Relaxed surfaces of NbC2Ta2N7Zr6 (R-3m)

Miller indices refer to the conventional cell with roughly a = 3.2 Å, c = 72.3 Å. A slab's termination, or an adsorbate's site, needn't be the most stable one. Unless it was free, the lattice is the bulk crystal's, which may come from another functional.

A (01-12) slab (8 C, 28 N, 4 Nb, 8 Ta and 24 Zr atoms), relaxed in r2SCAN:
72
Lattice="3.1713 0 0 0 24.1997 0 0 0 28.0744" pbc="T T F"
Zr 0 15.987 7.72
N 1.586 14.52 8.28
N 1.586 17.375 8.526
Ta 0 2.162 8.664
C 1.586 0.832 9.197
Zr 0 13.209 9.179
N 1.586 3.553 9.301
Zr 0 18.469 9.628
N 1.586 11.735 9.822
Nb 0 23.778 10.159
Zr 0 4.765 10.336
Zr 1.586 15.77 10.306
N 1.586 19.7 10.631
Zr 0 10.432 10.74
C 1.586 22.389 10.797
Ta 1.586 2.104 11.123
N 1.586 6.073 11.142
N 0 14.296 11.051
N 0 17.121 11.296
N 1.586 8.995 11.457
Ta 0 21.075 11.566
C 0 0.736 11.906
Zr 1.586 12.902 11.887
N 0 3.432 12.031
Zr 0 7.459 12.128
Zr 1.586 18.306 12.372
N 0 11.47 12.609
Nb 1.586 23.557 12.758
Zr 1.586 4.751 13.013
Zr 0 15.515 13.083
N 0 19.5 13.364
Zr 1.586 10.097 13.476
C 0 22.145 13.477
Ta 0 1.924 13.787
N 1.586 14.073 13.882
N 0 5.932 13.979
N 1.586 16.813 14.096
N 0 8.672 14.193
Ta 1.586 20.821 14.288
C 1.586 0.6 14.597
Zr 0 12.649 14.599
N 1.586 3.245 14.71
Zr 1.586 7.231 14.991
Zr 0 17.994 15.061
Nb 0 23.388 15.317
N 1.586 11.275 15.465
Zr 0 4.439 15.702
Zr 1.586 15.286 15.947
N 1.586 19.313 16.043
Zr 0 9.843 16.187
C 1.586 22.009 16.169
Ta 1.586 1.67 16.508
N 0 13.75 16.618
N 1.586 5.624 16.779
N 0 16.672 16.933
N 1.586 8.449 17.023
Ta 0 20.641 16.952
C 0 0.356 17.277
Zr 1.586 12.313 17.334
N 0 3.046 17.444
Zr 1.586 17.981 17.739
Zr 0 6.975 17.768
Nb 1.586 23.167 17.916
N 0 11.01 18.253
Zr 1.586 4.276 18.446
N 0 19.192 18.773
Zr 1.586 9.536 18.896
C 0 21.913 18.878
Ta 1.586 20.583 19.41
N 0 5.37 19.549
N 0 8.225 19.795
Zr 1.586 6.758 20.355

A (0 1 -1 14) slab (10 C, 35 N, 5 Nb, 10 Ta and 30 Zr atoms), relaxed in r2SCAN:
90
Lattice="3.1713 0 0 0 27.3228 0 0 0 27.6131" pbc="T T F"
N 0 15.331 7.575
N 0 26.948 7.932
N 1.586 11.74 8.393
Zr 0 13.413 8.413
Zr 1.586 16.195 8.566
Zr 0 10.208 8.733
N 1.586 8.574 8.822
Zr 1.586 0.617 8.85
C 1.586 23.691 8.892
Ta 0 25.195 8.924
N 1.586 5.315 9.181
Zr 0 6.909 9.155
C 1.586 20.498 9.184
Nb 0 22.127 9.22
Zr 0 3.713 9.537
Ta 0 19.081 9.527
N 1.586 14.267 9.775
N 0 16.954 10.208
N 1.586 26.099 10.175
N 0 1.505 10.406
Zr 1.586 12.103 10.786
N 0 10.428 10.866
Zr 1.586 8.834 11.135
Zr 0 15.002 11.171
Ta 1.586 24.024 11.17
N 0 7.227 11.332
C 0 22.449 11.289
Zr 1.586 5.597 11.503
Nb 1.586 20.836 11.475
Zr 0 26.926 11.521
C 0 19.266 11.622
Ta 1.586 17.703 11.745
N 0 4 11.771
Zr 1.586 2.334 11.9
N 0 12.94 12.233
N 0 24.832 12.577
N 1.586 15.644 12.663
N 1.586 0.23 12.95
Zr 0 10.788 13.207
N 1.586 9.127 13.384
Ta 0 22.733 13.5
Zr 0 7.553 13.612
Zr 1.586 13.623 13.635
C 1.586 21.188 13.675
N 1.586 5.932 13.807
Nb 0 19.593 13.807
C 1.586 17.999 13.938
Zr 0 4.311 14.001
Zr 1.586 25.563 13.978
Ta 0 16.453 14.113
N 1.586 2.737 14.229
Zr 0 1.075 14.406
N 1.586 11.634 14.663
N 0 14.354 15.036
N 1.586 23.542 14.95
N 0 26.246 15.38
Zr 1.586 9.529 15.713
N 0 7.863 15.842
Ta 1.586 21.483 15.869
C 0 19.921 15.991
Zr 1.586 6.267 16.11
Zr 0 12.26 16.092
Nb 1.586 18.351 16.138
N 0 4.636 16.281
C 0 16.737 16.324
Ta 1.586 15.163 16.443
Zr 0 24.184 16.442
Zr 1.586 3.03 16.478
N 0 1.435 16.748
Zr 1.586 27.083 16.827
N 0 10.359 17.207
N 1.586 13.087 17.438
N 0 22.232 17.406
N 1.586 24.919 17.838
Zr 0 8.15 18.076
Ta 0 20.106 18.086
N 1.586 6.548 18.432
Nb 0 17.059 18.393
C 1.586 18.688 18.43
Zr 0 4.955 18.458
Ta 0 13.991 18.689
C 1.586 15.495 18.721
N 1.586 3.289 18.791
Zr 1.586 11.247 18.763
Zr 0 1.656 18.88
Zr 1.586 22.991 19.047
N 1.586 0.123 19.22
Zr 0 25.773 19.201
N 0 12.238 19.681
N 0 23.855 20.038

A (10-11) slab (8 C, 28 N, 4 Nb, 8 Ta and 24 Zr atoms), relaxed in r2SCAN with the first 33 atoms held:
72
Lattice="3.1713 0 0 -1.5856 24.1477 0 0 0 28.4637" pbc="T T F"
Zr 1.586 10.821 11.765
Zr 1.586 5.395 11.971
Nb 1.586 0.104 12.172
Zr 0 18.961 12.372
Zr 0 13.534 12.578
N 0 9.522 12.73
N 0 6.684 12.838
Ta 0 2.712 12.989
C 1.586 22.987 13.136
N 1.586 20.327 13.237
Zr 1.586 16.312 13.389
N 1.586 12.23 13.544
Zr 1.586 8.148 13.699
N 1.586 4.133 13.851
C 1.586 1.473 13.952
Ta 0 21.748 14.099
N 0 17.776 14.25
N 0 14.938 14.357
Zr 0 10.926 14.509
Zr 0 5.499 14.715
Nb 0 0.208 14.916
Zr 1.586 19.065 15.117
Zr 1.586 13.639 15.323
N 1.586 9.626 15.475
N 1.586 6.788 15.583
Ta 1.586 2.816 15.733
C 0 23.091 15.88
N 0 20.431 15.981
Zr 0 16.416 16.133
N 0 12.334 16.288
Zr 0 8.252 16.443
N 0 4.237 16.595
C 0 1.577 16.696
Ta 0 2.466 7.874
Zr 1.586 16.084 8.068
N 1.586 3.906 8.374
C 1.586 1.18 8.515
N 0 17.57 8.694
N 0 14.684 8.804
Zr 0 5.231 9.297
Nb 0 0.023 9.598
Zr 1.586 18.818 9.648
Zr 1.586 13.48 9.857
N 1.586 6.621 9.969
Ta 1.586 2.627 10.317
C 0 22.857 10.404
N 0 20.164 10.506
Zr 0 16.192 10.64
N 0 12.143 10.746
Zr 0 7.927 10.972
N 0 4.035 11.104
C 0 1.362 11.227
Ta 1.586 21.648 11.337
N 1.586 17.664 11.451
N 1.586 14.799 11.566
Ta 1.586 21.822 16.779
N 1.586 17.907 17.042
N 1.586 14.967 17.14
Zr 1.586 11.006 17.246
Zr 1.586 5.634 17.43
Nb 1.586 0.286 17.503
Zr 0 19.254 17.787
Zr 0 13.642 18.023
N 0 9.713 18.247
N 0 6.845 18.435
C 1.586 23.261 18.574
N 1.586 20.537 18.728
Zr 1.586 8.362 19.118
N 1.586 12.452 19.076
Ta 0 21.981 19.232
Zr 0 10.94 20.018
N 1.586 9.799 20.676

A (01-15) slab (8 C, 28 N, 4 Nb, 8 Ta and 24 Zr atoms), relaxed in r2SCAN with the first 34 atoms held:
72
Lattice="3.1713 0 0 1.5856 24.5606 0 0 0 28.5011" pbc="T T F"
N 1.586 5.241 11.74
Zr 1.586 15.014 11.731
N 3.171 2.528 12.157
N 1.586 8.031 12.27
Nb 3.171 23.025 12.318
N 3.171 13.458 12.367
N 1.586 18.961 12.479
Zr 3.171 6.475 12.906
N 3.171 16.248 12.897
Zr 1.586 11.976 13.018
C 1.586 21.577 12.976
Zr 1.586 3.666 13.305
Ta 3.171 20.154 13.637
Ta 3.171 0.824 13.698
N 3.171 10.489 13.668
Zr 1.586 17.311 14.03
Zr 1.586 9.002 14.317
N 3.171 4.729 14.439
Zr 3.171 14.503 14.429
C 3.171 23.961 14.36
N 1.586 2.016 14.856
N 3.171 7.519 14.968
Nb 1.586 22.513 15.017
N 1.586 12.947 15.066
N 3.171 18.45 15.178
Zr 1.586 5.963 15.604
N 1.586 15.737 15.595
Zr 3.171 11.464 15.716
C 3.171 21.065 15.674
Zr 3.171 3.155 16.003
Ta 1.586 19.642 16.336
Ta 1.586 0.312 16.396
N 1.586 9.977 16.366
Zr 3.171 16.8 16.728
N 3.171 17.166 7.79
Zr 1.586 18.218 8.596
Ta 3.171 1.753 8.66
C 1.586 0.351 9.003
Zr 3.171 15.51 9.11
N 1.586 3.046 9.474
N 1.586 13.959 9.564
N 3.171 19.424 9.815
Nb 1.586 23.534 9.788
N 1.586 16.765 10.172
C 3.171 22.076 10.278
Zr 3.171 12.563 10.369
Zr 3.171 4.089 10.673
N 1.586 11.013 10.882
Ta 1.586 20.683 10.923
Ta 1.586 1.348 11.08
Zr 3.171 17.871 11.349
Zr 3.171 9.583 11.676
C 1.586 24.463 11.678
Zr 3.171 8.497 17.017
C 1.586 23.477 17.042
Zr 1.586 13.857 17.085
N 1.586 4.201 17.192
N 3.171 1.561 17.546
Nb 3.171 22.021 17.554
N 1.586 7.018 17.711
N 3.171 12.397 17.844
N 1.586 17.984 17.854
Zr 3.171 5.46 18.306
Zr 1.586 10.871 18.368
C 1.586 20.66 18.378
Zr 1.586 2.675 18.692
Ta 3.171 19.251 18.704
N 3.171 9.445 19.169
Zr 1.586 7.913 19.677
N 3.171 3.674 19.896
N 3.171 6.51 20.433
Zr 1.586 4.982 20.841

A (0 1 -1 11) slab (10 C, 35 N, 5 Nb, 10 Ta and 30 Zr atoms), relaxed in r2SCAN with the first 41 atoms held:
90
Lattice="3.1713 0 0 1.5856 26.1472 0 0 0 29.3387" pbc="T T F"
N 3.171 2.519 11.701
Zr 1.586 9.903 11.806
N 3.171 8.314 12.135
Zr 1.586 6.725 12.464
N 3.171 14.109 12.569
N 1.586 16.849 12.721
Ta 3.171 23.94 12.704
N 3.171 5.14 12.794
Zr 3.171 0.655 12.907
Zr 1.586 3.486 13.096
C 1.586 22.411 13.058
Nb 3.171 20.859 13.402
Zr 3.171 12.084 13.708
C 1.586 19.306 13.746
Zr 1.586 14.915 13.897
N 1.586 10.43 14.01
Ta 3.171 17.777 14.1
N 1.586 24.868 14.083
N 1.586 1.461 14.235
Zr 3.171 8.845 14.341
N 1.586 7.256 14.669
Zr 3.171 5.667 14.998
N 1.586 13.051 15.104
Ta 1.586 22.883 15.239
N 1.586 4.082 15.329
N 3.171 15.792 15.255
Zr 3.171 25.745 15.441
Zr 3.171 2.428 15.631
C 3.171 21.353 15.593
Nb 1.586 19.801 15.937
Zr 1.586 11.026 16.243
C 3.171 18.248 16.281
Zr 3.171 13.857 16.432
N 3.171 9.372 16.544
Ta 1.586 16.719 16.635
N 3.171 23.81 16.618
N 3.171 0.404 16.77
Zr 1.586 7.788 16.875
N 3.171 6.198 17.204
Zr 1.586 4.609 17.533
N 3.171 11.993 17.638
N 3.171 16.012 7.672
Ta 3.171 25.764 7.996
C 1.586 24.321 8.066
Zr 1.586 16.957 8.587
Nb 3.171 22.815 8.577
Zr 3.171 14.197 8.698
C 1.586 21.206 8.695
N 1.586 12.545 8.829
N 3.171 0.746 9.021
Ta 3.171 19.863 9.229
Zr 3.171 11.055 9.303
N 1.586 9.449 9.515
Zr 3.171 7.839 9.993
N 1.586 15.172 9.977
N 1.586 6.251 10.153
N 3.171 17.853 10.157
Zr 1.586 1.73 10.287
Ta 1.586 24.971 10.279
Zr 3.171 4.698 10.621
C 3.171 23.415 10.586
Nb 1.586 21.827 10.936
Zr 1.586 13.136 11.191
Zr 3.171 16.02 11.302
C 3.171 20.289 11.293
N 3.171 11.477 11.41
N 3.171 25.973 11.543
Ta 1.586 18.761 11.605
N 1.586 14.743 17.74
Ta 3.171 21.783 17.791
N 3.171 3.029 17.932
Zr 1.586 24.638 17.952
C 1.586 20.284 18.126
Zr 1.586 1.363 18.158
Nb 3.171 18.738 18.332
Zr 3.171 9.847 18.716
Ta 3.171 15.712 18.941
C 1.586 17.22 18.853
N 1.586 22.795 19.132
N 1.586 8.281 19.171
Zr 1.586 12.955 19.155
Zr 3.171 6.68 19.342
N 3.171 25.467 19.325
N 1.586 5.067 19.825
Zr 3.171 3.459 20.038
N 3.171 14.006 20.012
N 1.586 1.947 20.513
Zr 3.171 0.313 20.631
Zr 3.171 23.712 20.568
N 1.586 24.578 21.577
